Relaxed structures: amorphous Al74Sc26 oxide

A learned potential made each cell by melting and quenching, and set its density. DFT then relaxed only the atoms.

A cell of the glass (Al24O48Sc8), relaxed in r2SCAN:
80
Lattice="9.739 0 0 0 9.739 0 0 0 9.739" pbc="T T T"
Al 4.698 2.033 0.041
O 6.433 1.953 0.09
O 6.233 5.791 0.249
Al 7.144 0.223 0.301
O 3.216 8.484 0.465
Al 2.733 0.439 0.621
O 3.322 5.948 0.701
O 6.242 8.447 0.726
Al 2.126 7.202 0.831
O 8.59 7.081 1.129
Sc 0.267 2.017 1.185
Al 3.291 4.284 1.207
O 8.407 0.651 1.457
O 4.019 1.419 1.529
Al 6.871 6.817 1.589
O 1.711 3.559 1.72
O 1.574 0.631 2.03
O 4.616 3.778 2.24
O 1.456 7.333 2.464
Al 9.507 6.946 2.632
O 7.047 5.197 2.722
Al 4.764 2.134 3.052
O 6.07 7.418 3.148
O 8.896 2.594 3.22
O 5.914 0.643 3.264
Al 1.415 4.272 3.324
O 9.663 5.26 3.254
Sc 8.001 0.688 3.417
O 2.821 5.289 3.442
Al 8.224 4.23 3.544
Al 2.157 0.388 3.641
O 3.329 8.738 3.709
Al 5.112 8.844 3.721
Sc 5.109 5.096 3.799
O 8.672 8.027 3.814
Al 2.608 7.009 4.042
O 3.354 1.68 4.136
O 5.745 3.166 4.299
O 0.625 0.361 4.633
Al 7.202 7.473 4.747
O 1.276 3.227 4.793
O 4.109 6.569 4.971
Al 9.399 2.436 5.309
O 8.313 3.97 5.335
O 1.338 7.279 5.332
O 5.885 8.566 5.337
O 7.933 1.327 5.405
O 6.582 5.997 5.54
Al 0.096 8.597 5.524
Al 2.765 2.575 5.551
Sc 6.297 2.482 6.057
O 8.208 8.122 6.219
O 3.986 3.47 6.413
Al 4.876 7.2 6.429
Al 7.62 5.05 6.577
O 2.487 1.234 6.674
O 5.617 0.793 6.908
O 3.554 8.422 6.95
Al 6.855 9.145 6.999
O 0.108 2.452 7.109
Al 3.928 0.351 7.258
Sc 2.047 7.111 7.309
O 0.643 8.969 7.254
O 6.726 3.864 7.542
Al 0.997 0.949 7.652
O 8.848 5.554 7.734
O 3.995 6.099 7.682
O 5.99 7.745 7.742
Al 3.487 4.409 7.82
O 1.75 4.722 7.805
Al 0.17 4.047 8.111
O 7.874 9.455 8.504
Sc 8.915 7.597 8.676
O 3.886 0.796 8.91
O 1.043 7.184 9.157
O 1.303 1.154 9.362
O 3.968 3.589 9.351
Sc 4.873 7.261 9.399
Sc 7.089 3.962 9.515
O 9.067 3.507 9.605

A cell of the glass (Al24O48Sc8), relaxed in r2SCAN:
80
Lattice="9.739 0 0 0 9.739 0 0 0 9.739" pbc="T T T"
O 2.881 4.032 0.131
O 5.332 2.93 0.197
O 3.024 9.135 0.213
Al 3.633 5.698 0.505
Al 7.372 0.047 0.715
Sc 1.287 8.268 0.721
O 5.589 9.25 0.668
Al 6.924 3.349 0.813
O 7.099 6.881 0.794
O 9.366 9.66 0.831
O 9.522 5.695 0.889
O 7.706 1.815 0.961
O 2.26 6.554 1.134
Al 9.439 1.715 1.187
Al 3.917 3.253 1.386
O 4.625 4.905 1.844
Al 3.678 9.598 1.812
O 3.622 1.625 2.001
Al 8.03 5.86 2.011
Al 6.148 7.863 2.015
O 7.19 4.207 2.358
O 0.069 2.746 2.548
Sc 1.294 5.444 2.539
O 7.252 9.223 2.465
O 4.433 8.122 2.562
O 1.971 9.448 2.651
O 2.58 3.811 3.07
Sc 1.831 1.752 3.213
O 6.701 6.568 3.219
Al 5.637 5.124 3.394
O 9.216 5.404 3.413
Al 8.681 3.672 3.832
O 1.884 7.115 3.775
Al 3.611 7.478 4.001
Sc 7.971 0.063 4.228
O 0.338 0.734 4.34
Al 0.998 8.671 4.284
O 7.715 2.169 4.38
O 5.197 3.577 4.373
O 4.408 5.98 4.548
O 9.039 8.098 4.525
Al 3.444 3.553 4.619
O 2.95 1.87 4.904
O 4.016 8.781 5.119
O 0.307 3.445 5.237
O 7.53 4.569 5.177
Al 6.584 3.096 5.388
Sc 8.333 6.424 5.56
Al 0.192 1.765 5.796
O 6.687 9.382 5.753
O 2.874 4.452 6.01
O 1.584 8.941 5.977
O 0.575 6.246 6.138
Al 5.299 8.421 6.211
Al 1.142 4.616 6.322
Sc 3.059 0.637 6.487
Al 4.242 5.749 6.46
O 8.636 1.078 6.707
O 5.847 6.838 6.651
O 6.13 2.243 6.936
Al 1.527 7.507 6.992
Al 6.988 0.667 7.172
O 1.294 1.594 7.172
O 3.111 6.877 7.175
O 5.1 4.657 7.633
O 4.788 9.391 7.619
O 8.324 6.207 7.728
O 3.473 2.203 7.967
O 0.789 4.27 8.053
Al 4.993 3.004 8.166
Sc 9.688 0.363 8.368
Sc 6.494 6.031 8.546
O 0.839 8.258 8.478
Al 1.923 2.897 8.607
O 7.587 0.006 8.672
Al 9.17 5.163 8.927
Al 4.497 8.574 9.159
O 7.624 4.312 9.281
O 4.675 6.825 9.396
O 0.803 1.966 9.62

A cell of the glass (Al23O48Sc9), relaxed in r2SCAN:
80
Lattice="9.753 0 0 0 9.753 0 0 0 9.753" pbc="T T T"
Al 6.05 7.124 0.125
O 5.491 0.675 0.2
Al 5.213 2.543 0.184
Sc 8.758 2.731 0.173
O 3.352 9.038 0.306
O 5.142 5.661 0.455
Sc 2.177 7.43 0.534
O 0.625 1.296 0.592
Al 7.091 9.747 0.642
O 3.493 2.066 0.774
Al 8.851 5.855 1.047
O 7.743 1.391 1.474
O 8.637 4.193 1.54
O 6.35 8.287 1.511
Sc 4.073 0.403 1.942
O 5.572 3.212 1.885
O 1.02 8.402 1.915
Al 0.884 0.407 2.098
O 3.059 6.479 2.334
Sc 4.299 4.817 2.555
Al 6.757 2.157 2.749
O 8.946 6.509 2.663
O 2.281 1.133 2.937
O 9.424 0.149 3.336
O 5.651 0.912 3.368
Al 9.63 8.038 3.433
Sc 6.158 7.616 3.547
O 4.182 8.648 3.641
Sc 8.69 4.6 3.7
Al 2.869 7.452 3.832
O 2.903 3.976 3.923
O 5.66 5.594 3.897
O 7.911 2.704 3.968
Al 2.346 2.294 4.293
O 7.991 8.061 4.382
O 1.318 7.928 4.574
O 0.491 5.135 4.804
Sc 9.003 1.093 4.984
Sc 4.983 0.312 5.198
O 3.386 6.436 5.247
O 0.812 2.345 5.253
Al 2.215 5.06 5.337
O 3.538 1.668 5.403
O 7.74 5.174 5.485
Al 6.007 4.916 5.639
O 5.781 8.033 5.67
O 7.207 0.438 5.999
O 5.632 3.245 6.129
Al 7.545 8.408 6.055
Al 9.27 5.729 6.301
O 0.154 9.514 6.379
Al 4.444 7.28 6.646
Al 1.45 8.202 6.589
O 2.488 3.854 6.68
Al 3.988 2.649 6.882
O 1.173 6.42 6.866
Al 0.839 2.874 7.024
O 3.256 8.581 6.972
O 5.131 5.677 7.073
O 8.421 7.243 7.083
Sc 6.862 2.039 7.302
O 4.909 1.034 7.431
O 9.673 4.404 7.419
O 9.019 1.921 7.706
O 1.767 1.566 7.982
Al 0.224 0.405 8.123
Al 1.25 5.243 8.427
O 5.347 7.954 8.456
O 0.891 8.521 8.507
O 4.331 3.411 8.556
Al 4.362 9.445 8.588
Al 4.383 5.163 8.667
Al 9.003 7.665 8.764
O 2.842 5.953 8.878
O 6.862 2.808 9.112
O 8.274 9.317 9.122
O 1.159 3.739 9.459
Al 2.006 2.242 9.642
O 0.366 6.337 9.641
O 7.735 6.673 9.694

A cell of the glass (Al24O48Sc8), relaxed in r2SCAN:
80
Lattice="9.739 0 0 0 9.739 0 0 0 9.739" pbc="T T T"
Al 1.847 3.264 0.165
Al 4.676 8.226 0.208
O 7.685 2.125 0.448
O 2.953 1.996 0.54
Al 0.854 7.255 0.732
Al 6.395 0.997 0.906
O 4.87 4.926 0.96
Al 7.785 8.222 1.066
Al 6.557 5.178 1.151
Sc 9.013 3.204 1.386
O 1.275 3.944 1.692
O 9.512 8.339 1.747
O 2.165 6.733 1.764
O 7.193 6.685 1.765
O 4.67 8.239 2.007
O 7.165 9.552 2.11
O 5.383 1.706 2.204
O 7.254 4.142 2.402
O 2.176 9.479 2.578
Al 3.052 7.939 2.721
Al 0.42 9.674 2.748
Sc 3.51 1.395 2.803
O 9.627 1.653 2.789
Sc 2.55 4.953 2.984
Al 6.013 8.887 3.296
O 3.802 3.404 3.501
Sc 5.908 3.105 3.644
Sc 7.699 5.765 3.712
O 4.748 0.008 4.146
O 3.151 6.863 4.081
O 9.068 4.046 4.188
O 7.189 7.908 4.276
Al 9.063 2.322 4.38
O 9.442 6.51 4.524
O 0.163 9.371 4.516
O 7.417 1.85 4.58
O 2.666 1.275 4.858
O 1.891 4.523 4.867
O 6.471 4.898 4.953
Al 8.803 8.055 5.034
Al 0.291 5.023 5.266
O 5.201 2.571 5.514
Al 1.245 0.602 5.646
Sc 3.342 3.243 5.671
Al 3.285 6.834 5.811
Al 4.26 0.395 5.863
O 0.147 1.98 5.995
Al 6.647 1.829 6.15
O 4.085 5.319 6.17
O 3.748 8.467 6.411
Al 5.777 5.243 6.549
O 5.996 0.278 6.614
O 8.818 7.941 6.772
O 0.032 4.961 7.012
O 2.043 6.781 7.099
O 1.395 9.457 7.1
O 3.499 1.658 7.172
O 6.646 6.584 7.332
O 7.573 2.748 7.368
Al 9.195 2.053 7.743
Sc 6.995 8.652 7.7
Al 2.683 8.363 7.943
O 8.631 0.428 8.062
O 5.455 4.264 8.059
Al 1.39 5.481 8.057
Al 0.011 8.814 8.078
Sc 8.384 5.985 8.234
O 2.64 4.424 8.757
Al 3.851 1.379 8.874
Al 6.659 3.116 8.884
O 4.076 6.911 8.962
O 0.341 2.784 9.107
Al 4.264 5.165 9.075
O 3.705 9.387 9.06
O 5.506 1.796 9.233
O 8.44 7.811 9.174
O 1.327 8.312 9.185
O 0.392 5.87 9.45
O 7.557 4.614 9.543
O 6.287 8.94 9.681

A cell of the glass (Al24O48Sc8), relaxed in r2SCAN:
80
Lattice="9.739 0 0 0 9.739 0 0 0 9.739" pbc="T T T"
O 4.292 2.744 0.125
Al 0.516 7.808 0.326
Al 2.74 3.447 0.845
O 1.031 9.405 0.845
Sc 8.24 5.967 1.052
Al 7.936 1.323 1.21
O 3.877 9.448 1.175
Sc 4.782 1.517 1.615
O 7.118 9.512 1.565
O 0.461 6.744 1.726
O 6.635 2.348 1.774
O 9.32 1.908 2.087
O 2.781 2.017 2.179
O 1.571 4.258 2.182
O 3.424 6.625 2.221
O 8.388 4.391 2.345
O 5.356 4.768 2.334
Al 1.81 5.963 2.509
Al 3.466 8.373 2.468
Sc 1.008 0.601 2.659
Al 6.745 3.819 2.685
Al 0.111 3.458 2.906
O 7.053 6.879 2.928
Al 6.665 8.638 2.985
Al 5.084 6.308 3.078
O 4.99 8.191 3.282
O 2.058 8.76 3.413
O 4.631 1.607 3.879
O 1.054 2.238 4.011
Al 2.918 2.22 4.096
O 1.663 6.273 4.279
O 6.836 3.835 4.489
O 6.919 9.651 4.458
O 9.651 4.314 4.634
Al 0.97 7.968 4.676
O 9.735 9.611 4.699
O 3.031 3.819 4.934
O 5.131 5.98 4.871
Sc 7.541 6.13 4.931
O 9.054 7.374 5.089
Al 5.46 0.732 5.197
Al 1.548 4.801 5.255
O 2.45 1.142 5.541
Al 8.265 3.629 5.508
Al 0.601 1.315 5.561
Al 8.08 8.838 5.62
Sc 4.961 3.923 5.702
O 4.528 9.086 5.911
O 8.711 2.077 5.955
Al 5.036 7.371 6.031
O 6.772 7.531 6.077
O 1.873 8.165 6.221
O 5.364 1.973 6.462
Al 2.935 9.562 6.533
O 7.867 4.905 6.628
O 1.551 5.186 6.991
O 7.78 9.602 7.18
O 3.949 6.704 7.26
Al 2.2 6.84 7.323
O 0.531 1.033 7.35
Al 8.45 1.429 7.668
O 5.046 4.171 7.656
O 7.319 2.789 8.239
O 2.983 0.007 8.274
Al 5.476 2.448 8.298
Al 7.769 4.513 8.353
Al 1.278 4.84 8.833
O 1.428 6.973 8.846
Sc 4.765 5.71 9.004
O 5.635 0.762 9.079
Sc 1.265 1.064 9.114
Sc 7.178 8.913 9.06
O 9.279 4.891 9.198
O 5.381 7.826 9.159
Al 4.373 9.259 9.24
O 8.632 0.904 9.391
O 1.489 3.013 9.35
O 6.732 5.357 9.501
O 2.911 5.034 9.677
O 8.552 7.668 9.681

A cell of the glass (Al23O48Sc9), relaxed in r2SCAN:
80
Lattice="9.753 0 0 0 9.753 0 0 0 9.753" pbc="T T T"
O 7.159 0.169 0.21
O 9.417 0.914 0.179
O 8.281 3.44 0.156
O 8.219 5.92 0.308
Sc 4.82 3.171 0.382
Al 1.719 4.786 0.442
O 3.428 4.857 0.72
O 4.171 1.282 1.053
Al 0.689 1.983 1.135
O 9.706 8.135 1.096
Al 6.816 6.59 1.371
O 2.72 8.16 1.423
Al 8.321 9.281 1.432
Al 8.769 4.448 1.592
O 5.016 6.532 1.702
O 1.777 0.745 1.792
O 0.647 5.341 1.774
Al 1.189 8.829 2.143
O 7.255 8.061 2.269
O 9.5 2.898 2.35
O 5.287 3.545 2.366
Al 3.332 1.294 2.604
O 2.58 3.141 2.704
Al 3.787 4.536 2.654
O 7.685 5.309 2.717
Al 3.903 7.537 2.749
O 9.131 0.23 2.818
O 2.921 6.053 3.156
Al 1.2 6.113 3.347
O 3.766 9.251 3.401
O 1.068 7.881 3.646
Al 9.311 1.731 3.688
Al 6.74 8.002 3.96
O 5.245 7.055 4.152
O 3.979 1.735 4.274
Sc 5.766 2.976 4.351
O 4.08 4.314 4.546
O 6.303 9.577 4.517
O 1.102 1.428 4.588
O 7.891 2.261 4.591
O 0.551 5.121 4.673
Sc 8.185 5.305 4.741
Sc 2.321 3.041 4.756
Al 4.592 0.145 4.914
O 7.963 7.268 4.997
Al 4.983 5.676 5.261
Sc 1.469 9.044 5.284
O 6.444 4.632 5.42
Sc 7.537 0.732 5.975
O 5.618 1.582 6.135
O 3.473 9.116 6.063
O 9.437 9.286 6.191
O 1.698 7.277 6.434
O 4.317 6.214 6.713
Al 8.455 7.742 6.723
O 1.655 3.514 6.756
Sc 0.951 5.467 6.819
O 8.66 5.825 7.011
Al 3.371 7.598 7.041
O 7.024 8.735 7.149
O 8.503 1.424 7.67
Al 5.087 1.675 7.774
Al 9.722 0.157 8.096
Al 2.033 2.464 8.126
O 1.692 0.691 8.21
O 3.746 2.617 8.322
O 9.297 8.151 8.337
O 4.866 0.077 8.454
Sc 7.362 4.669 8.543
O 6.315 2.504 8.749
O 3.531 7.579 8.809
Al 6.321 8.894 8.753
O 1.044 5.784 8.917
Al 7.872 1.755 9.313
O 5.638 4.943 9.297
O 6.169 7.375 9.522
Al 9.616 6.945 9.569
O 1.399 3.1 9.696
Al 4.588 6.376 9.674
Sc 3.236 9.522 9.685
